Relaxed structures: Fm-3m Pt(100) on P42/n Zr3Si(100)

8 cells of Pt(100) on 1 of Zr3Si(100), with [011] along [001]; the film is strained by −1.2% and −2.4% in the plane and +2.8% along its normal. The learned potential PET-MAD placed the film on the substrate, for up to three pairs of terminations. DFT then relaxed up to 6 Å on each side of the interface, with the rest of the substrate held and the rest of the film rigid, and the same atoms of each slab alone.

The interface (Pt48Si12Zr36), relaxed in r2SCAN+rVV10:
96
Lattice="5.4323 0 0 0 11.0004 0 0 0 40.32" pbc="T T F"
Si 1.233 3.294 6.526
Zr 4.049 3.95 6.524
Zr 2.447 9.944 7.163
Zr 5.357 0.92 7.351
Zr 1.502 5.831 7.586
Zr 5.301 8.582 7.991
Si 4.262 5.96 8.258
Zr 2.705 1.964 8.426
Zr 0.068 3.52 9.18
Si 3.898 10.541 9.309
Zr 2.705 7.916 9.517
Zr 1.224 10.705 10.014
Zr 2.87 4.618 10.325
Zr 0.166 6.68 10.578
Si 1.586 2.272 11.099
Zr 4.24 1.518 11.246
Zr 4.226 9.481 11.851
Si 1.562 8.744 12.012
Zr 0.181 4.31 12.452
Zr 2.897 6.405 12.737
Zr 1.207 0.303 13.067
Zr 2.768 3.122 13.521
Si 3.87 0.465 13.804
Zr 0.052 7.474 13.925
Zr 2.664 9.027 14.669
Si 4.279 5.035 14.791
Zr 5.38 2.378 15.074
Zr 1.509 5.197 15.528
Zr 5.252 10.095 15.858
Zr 2.535 1.19 16.143
Si 1.154 7.757 16.583
Zr 3.923 7.02 16.744
Zr 3.883 4.016 17.353
Si 1.123 3.27 17.485
Zr 2.565 9.772 17.909
Zr 5.151 0.914 18.256
Zr 1.573 5.878 18.659
Zr 5.376 8.676 18.957
Zr 2.524 1.883 19.37
Si 4.332 6.051 19.377
Zr 5.431 3.552 20.029
Si 3.752 10.499 20.214
Zr 3.139 7.997 21.096
Zr 0.902 10.181 21.511
Zr 2.883 4.542 21.555
Zr 0.395 6.698 21.656
Si 1.378 1.918 21.906
Zr 4.024 1.507 22.079
Pt 0.047 3.832 22.598
Pt 4.613 8.517 23.394
Pt 1.914 8.479 23.494
Pt 2.129 0.207 23.747
Pt 1.785 5.737 23.737
Pt 2.329 2.974 23.845
Pt 4.398 5.869 23.753
Pt 4.885 0.077 23.908
Pt 0.617 4.316 25.736
Pt 0.742 1.599 25.79
Pt 3.498 1.596 25.82
Pt 3.38 4.358 25.845
Pt 0.542 7.102 25.777
Pt 3.252 7.118 25.764
Pt 3.412 9.791 25.764
Pt 0.73 9.769 25.855
Pt 2.067 0.201 27.838
Pt 4.777 0.211 27.817
Pt 2.055 2.954 27.807
Pt 4.789 2.969 27.812
Pt 1.995 5.709 27.827
Pt 4.722 5.714 27.817
Pt 2.034 8.443 27.827
Pt 4.734 8.456 27.818
Pt 0.684 1.586 29.833
Pt 3.4 1.586 29.833
Pt 0.684 4.336 29.833
Pt 3.4 4.336 29.833
Pt 0.684 7.086 29.833
Pt 3.4 7.086 29.833
Pt 0.684 9.836 29.833
Pt 3.4 9.836 29.833
Pt 2.041 0.211 31.847
Pt 4.757 0.211 31.847
Pt 2.041 2.961 31.847
Pt 4.757 2.961 31.847
Pt 2.041 5.711 31.847
Pt 4.757 5.711 31.847
Pt 2.041 8.461 31.847
Pt 4.757 8.461 31.847
Pt 0.684 1.588 33.812
Pt 3.4 1.588 33.812
Pt 0.684 4.338 33.812
Pt 3.4 4.338 33.812
Pt 0.684 7.088 33.812
Pt 3.4 7.088 33.812
Pt 0.684 9.838 33.812
Pt 3.4 9.838 33.812

The strained slab of Fm-3m Pt(100) alone (Pt48), relaxed in r2SCAN+rVV10:
48
Lattice="5.4323 0 0 0 11.0004 0 0 0 23.04" pbc="T T F"
Pt 2.022 0.197 6.535
Pt 4.739 0.197 6.535
Pt 2.022 2.947 6.534
Pt 4.739 2.947 6.534
Pt 2.023 5.697 6.534
Pt 4.739 5.697 6.534
Pt 2.023 8.447 6.534
Pt 4.739 8.448 6.534
Pt 0.664 1.571 8.502
Pt 3.381 1.571 8.502
Pt 0.665 4.322 8.502
Pt 3.381 4.322 8.502
Pt 0.665 7.072 8.502
Pt 3.381 7.072 8.502
Pt 0.665 9.822 8.502
Pt 3.381 9.822 8.502
Pt 2.022 0.195 10.503
Pt 4.738 0.195 10.503
Pt 2.022 2.945 10.503
Pt 4.738 2.945 10.503
Pt 2.022 5.695 10.503
Pt 4.738 5.695 10.503
Pt 2.022 8.445 10.503
Pt 4.738 8.445 10.503
Pt 0.664 1.569 12.522
Pt 3.38 1.569 12.522
Pt 0.664 4.319 12.522
Pt 3.38 4.319 12.522
Pt 0.664 7.069 12.522
Pt 3.38 7.069 12.522
Pt 0.664 9.819 12.522
Pt 3.38 9.819 12.522
Pt 2.021 0.193 14.536
Pt 4.737 0.193 14.536
Pt 2.021 2.943 14.536
Pt 4.737 2.943 14.536
Pt 2.021 5.693 14.536
Pt 4.737 5.693 14.536
Pt 2.021 8.444 14.536
Pt 4.737 8.444 14.536
Pt 0.664 1.571 16.501
Pt 3.38 1.571 16.501
Pt 0.664 4.321 16.501
Pt 3.38 4.321 16.501
Pt 0.664 7.071 16.501
Pt 3.38 7.071 16.501
Pt 0.664 9.821 16.501
Pt 3.38 9.821 16.501

The interface (Pt48Si12Zr36), relaxed in r2SCAN+rVV10:
96
Lattice="5.4323 0 0 0 11.0004 0 0 0 40.32" pbc="T T F"
Si 1.326 7.858 6.525
Zr 3.991 7.125 6.629
Si 1.157 3.207 7.248
Zr 3.989 3.974 7.179
Zr 2.566 9.917 7.805
Zr 5.33 0.922 8.11
Zr 1.454 5.742 8.203
Zr 5.347 8.62 8.804
Si 4.228 5.944 9.03
Zr 2.677 1.995 9.159
Zr 0.023 3.492 9.909
Si 3.892 10.563 10.06
Zr 2.73 7.892 10.272
Zr 1.228 10.703 10.755
Zr 2.864 4.603 11.095
Zr 0.147 6.674 11.393
Si 1.562 2.257 11.826
Zr 4.226 1.52 11.988
Zr 4.226 9.481 12.595
Si 1.562 8.744 12.756
Zr 0.181 4.31 13.196
Zr 2.897 6.405 13.481
Zr 1.207 0.303 13.811
Zr 2.768 3.122 14.265
Si 3.87 0.465 14.548
Zr 0.052 7.474 14.67
Zr 2.664 9.027 15.413
Si 4.279 5.035 15.535
Zr 5.38 2.378 15.818
Zr 1.509 5.197 16.272
Zr 5.252 10.095 16.602
Zr 2.535 1.19 16.887
Zr 3.906 7.048 17.34
Si 1.135 7.787 17.32
Zr 3.965 3.977 18.191
Si 1.202 3.221 18.337
Zr 2.519 9.761 18.798
Zr 5.216 0.872 18.889
Zr 1.394 5.845 19.259
Si 4.095 6.229 19.828
Zr 5.342 8.67 19.763
Zr 2.765 1.869 20.222
Si 3.79 10.527 21.113
Zr 0.172 3.017 21.263
Zr 2.882 4.61 21.57
Zr 2.763 7.951 21.639
Zr 1.003 10.853 21.669
Zr 0.142 6.08 22.053
Pt 4.194 1.316 22.903
Pt 4.513 9.508 23.184
Pt 1.526 1.569 23.517
Pt 4.263 3.999 23.665
Pt 1.491 4.203 23.722
Pt 1.782 9.611 23.762
Pt 1.606 6.965 23.943
Pt 4.218 6.947 23.976
Pt 0.212 0.086 25.533
Pt 2.99 0.086 25.633
Pt 0.206 2.728 25.729
Pt 2.935 2.734 25.68
Pt 0.211 8.395 25.817
Pt 0.189 5.486 25.861
Pt 2.916 5.474 25.855
Pt 2.955 8.38 25.927
Pt 1.577 1.402 27.738
Pt 4.291 1.393 27.721
Pt 1.569 4.124 27.807
Pt 4.28 4.108 27.798
Pt 1.566 6.925 27.819
Pt 4.294 6.91 27.82
Pt 1.571 9.727 27.796
Pt 4.313 9.723 27.795
Pt 0.217 0.037 29.802
Pt 2.933 0.037 29.802
Pt 0.217 2.787 29.802
Pt 2.933 2.787 29.802
Pt 0.217 5.538 29.802
Pt 2.933 5.538 29.802
Pt 0.217 8.288 29.802
Pt 2.933 8.288 29.802
Pt 1.574 1.412 31.816
Pt 4.29 1.412 31.816
Pt 1.574 4.162 31.816
Pt 4.29 4.162 31.816
Pt 1.574 6.912 31.816
Pt 4.29 6.912 31.816
Pt 1.574 9.662 31.816
Pt 4.29 9.662 31.816
Pt 0.217 0.039 33.78
Pt 2.933 0.039 33.78
Pt 0.217 2.789 33.78
Pt 2.933 2.789 33.78
Pt 0.217 5.54 33.78
Pt 2.933 5.54 33.78
Pt 0.217 8.29 33.78
Pt 2.933 8.29 33.78
